Relaxed structures: Al0.1875Ga0.8125N/In0.0625Al0.1875Ga0.75N on Al0.1875Ga0.8125N(0001)

Each layer is strained to the substrate's lattice, and an alloy is one quasirandom cell.

Bulk In0.0625Al0.1875Ga0.75N, strained in its (0001) plane (3 Al, 12 Ga, 1 In and 16 N atoms), relaxed in r2SCAN+rVV10:
32
Lattice="6.334 0 0 -3.167 5.4854 0 0 0 10.3976" pbc="T T T"
N 1.713 0.878 0.608
N 4.622 0.881 0.621
N -0.003 3.772 0.582
N 3.169 3.616 0.672
In 0.004 1.83 1.318
Al 3.165 1.82 1.292
Ga -1.579 4.577 1.299
Ga 1.578 4.574 1.298
N 3.164 1.867 3.214
N -1.614 4.555 3.266
N 1.614 4.552 3.271
N 0.004 1.833 3.426
Ga 1.607 0.906 3.94
Ga 4.727 0.91 3.926
Al 3.17 3.653 3.881
Ga -0.002 3.681 3.951
N 3.205 3.674 5.79
N 1.595 0.871 5.889
N 4.741 0.91 5.867
N -0.033 3.685 5.9
Ga 0.001 1.825 6.496
Ga 3.167 1.844 6.491
Al -1.597 4.564 6.484
Ga 1.601 4.563 6.49
N 3.166 1.84 8.428
N -1.603 4.564 8.375
N 1.598 4.565 8.433
N -0.002 1.823 8.461
Ga -0.009 3.677 9.049
Ga 1.599 0.896 9.065
Ga 4.732 0.905 9.078
Ga 3.172 3.655 9.102

A superlattice of the two layers (11 Al, 35 Ga, 2 In and 48 N atoms), relaxed in r2SCAN:
96
Lattice="6.334 0 0 -3.167 5.4854 0 0 0 31.0359" pbc="T T T"
N 3.166 3.607 0.589
N 1.596 0.946 0.706
N 4.735 0.946 0.704
N -0.001 3.628 0.693
Al -0.002 1.823 1.263
Al 3.166 1.836 1.288
Ga -1.599 4.561 1.288
Ga 1.596 4.561 1.288
N -0.001 1.825 3.153
N 3.166 1.876 3.182
N -1.625 4.547 3.237
N 1.624 4.547 3.237
Ga 1.582 0.92 3.824
Ga 4.75 0.92 3.824
Ga -0.001 3.647 3.831
Al 3.166 3.649 3.847
N 3.167 3.652 5.738
N 1.583 0.915 5.774
N 4.751 0.914 5.774
N 0 3.653 5.782
Ga 0 1.825 6.42
Ga 3.167 1.829 6.412
Ga -1.588 4.569 6.41
Ga 1.588 4.568 6.41
N 0 1.825 8.37
N 3.167 1.824 8.362
N -1.583 4.573 8.367
N 1.584 4.573 8.367
Ga 1.585 0.916 9.021
Ga 4.75 0.916 9.02
Ga 0 3.654 9.011
Ga 3.167 3.653 9.001
N 3.168 3.615 10.945
N 1.585 0.953 10.985
N 4.751 0.953 10.985
N 0.001 3.617 10.968
Al 0.001 1.825 11.582
Al 3.168 1.833 11.571
Ga -1.591 4.568 11.579
Ga 1.593 4.568 11.579
N 0.001 1.826 13.481
N 3.169 1.879 13.462
N -1.627 4.55 13.527
N 1.63 4.551 13.527
Ga 1.605 0.916 14.123
Ga 4.732 0.915 14.125
Al 3.168 3.647 14.149
Ga 0.002 3.671 14.12
N 0.003 3.768 16.046
N 1.716 0.886 16.062
N 4.623 0.885 16.067
N 3.169 3.613 16.065
Al 3.168 1.83 16.734
Ga -1.584 4.575 16.732
Ga 1.588 4.573 16.736
In 0.004 1.827 16.772
N 3.166 1.873 18.659
N -1.616 4.557 18.705
N 1.619 4.555 18.715
N 0.005 1.835 18.879
Al 3.172 3.657 19.329
Ga 1.61 0.908 19.383
Ga 4.728 0.912 19.373
Ga -0.002 3.685 19.391
N 3.206 3.677 21.237
N 1.596 0.872 21.334
N 4.74 0.912 21.315
N -0.033 3.689 21.342
Ga 0.002 1.829 21.936
Ga 3.167 1.847 21.935
Al -1.596 4.567 21.929
Ga 1.6 4.564 21.933
N -1.602 4.565 23.822
N -0.002 1.825 23.905
N 3.165 1.844 23.872
N 1.597 4.565 23.878
Ga 1.599 0.899 24.506
Ga 4.731 0.907 24.515
Ga -0.009 3.678 24.496
Ga 3.171 3.658 24.548
N -0.005 3.771 26.43
N 1.712 0.878 26.451
N 4.619 0.881 26.457
N 3.167 3.619 26.518
Al 3.164 1.82 27.13
Ga -1.58 4.579 27.146
Ga 1.576 4.578 27.141
In 0 1.826 27.158
N 3.164 1.864 29.051
N -1.617 4.556 29.121
N 1.613 4.555 29.118
N -0.002 1.826 29.267
Al 3.165 3.646 29.722
Ga 1.608 0.911 29.787
Ga 4.722 0.91 29.784
Ga -0.002 3.676 29.788

A superlattice of the two layers (9 Al, 38 Ga, 1 In and 48 N atoms), relaxed in r2SCAN:
96
Lattice="6.334 0 0 -3.167 5.4854 0 0 0 31.0359" pbc="T T T"
N -0.002 1.827 0.625
N -1.629 4.546 0.593
N 3.164 1.873 0.656
N 1.621 4.547 0.652
Ga 1.581 0.904 1.255
Ga 4.749 0.912 1.267
Ga -0.01 3.66 1.254
Al 3.171 3.66 1.267
N 1.582 0.909 3.208
N 4.75 0.912 3.215
N -0.004 3.658 3.211
N 3.169 3.659 3.164
Ga 3.165 1.833 3.843
Ga 1.588 4.567 3.849
Ga 0 1.827 3.853
Ga -1.59 4.568 3.856
N 0 1.826 5.806
N 3.166 1.828 5.797
N -1.586 4.572 5.812
N 1.585 4.571 5.807
Ga 1.585 0.917 6.458
Ga 4.748 0.916 6.456
Ga 0 3.654 6.451
Ga 3.166 3.652 6.452
N 1.586 0.953 8.424
N 4.748 0.953 8.422
N 0 3.618 8.405
N 3.167 3.615 8.399
Al 0 1.825 9.011
Al 3.167 1.828 9.02
Ga -1.586 4.569 9.025
Ga 1.586 4.57 9.026
N 0 1.826 10.901
N 3.168 1.868 10.918
N -1.618 4.551 10.976
N 1.619 4.551 10.976
Ga 1.587 0.92 11.572
Ga 4.749 0.919 11.574
Al 3.167 3.648 11.574
Ga 0.001 3.651 11.58
N 1.586 0.915 13.526
N 4.75 0.915 13.529
N 0.001 3.655 13.531
N 3.167 3.652 13.466
Ga 0.002 1.827 14.167
Ga 3.167 1.838 14.169
Ga -1.592 4.565 14.158
Ga 1.594 4.563 14.162
N 0.004 1.829 16.113
N 3.166 1.871 16.127
N -1.619 4.549 16.115
N 1.622 4.547 16.123
Ga 4.752 0.912 16.742
Al 3.171 3.658 16.746
Ga 1.586 0.909 16.751
Ga -0.001 3.659 16.75
N 3.205 3.679 18.64
N 1.584 0.875 18.707
N 4.754 0.915 18.687
N -0.032 3.676 18.71
Ga 0.003 1.828 19.336
Ga 3.168 1.841 19.306
Al -1.592 4.567 19.305
Ga 1.597 4.565 19.311
N -1.597 4.568 21.201
N 0 1.826 21.299
N 3.167 1.84 21.25
N 1.596 4.568 21.259
Ga 1.602 0.899 21.897
Ga 4.731 0.908 21.909
Ga -0.008 3.68 21.881
Ga 3.173 3.658 21.921
N 1.714 0.881 23.841
N -0.002 3.773 23.815
N 4.624 0.885 23.853
N 3.169 3.618 23.895
Al 3.166 1.824 24.521
Ga -1.58 4.578 24.528
Ga 1.58 4.576 24.526
In 0.005 1.832 24.553
N 3.164 1.871 26.445
N -1.616 4.557 26.498
N 1.614 4.553 26.504
N 0.003 1.834 26.665
Al 3.169 3.655 27.117
Ga 1.61 0.907 27.172
Ga 4.724 0.91 27.16
Ga -0.003 3.686 27.184
N 3.204 3.676 29.03
N 1.598 0.869 29.126
N 4.734 0.909 29.104
N -0.035 3.692 29.134
Ga 0 1.829 29.711
Ga 3.165 1.845 29.739
Al -1.597 4.565 29.727
Ga 1.597 4.563 29.734
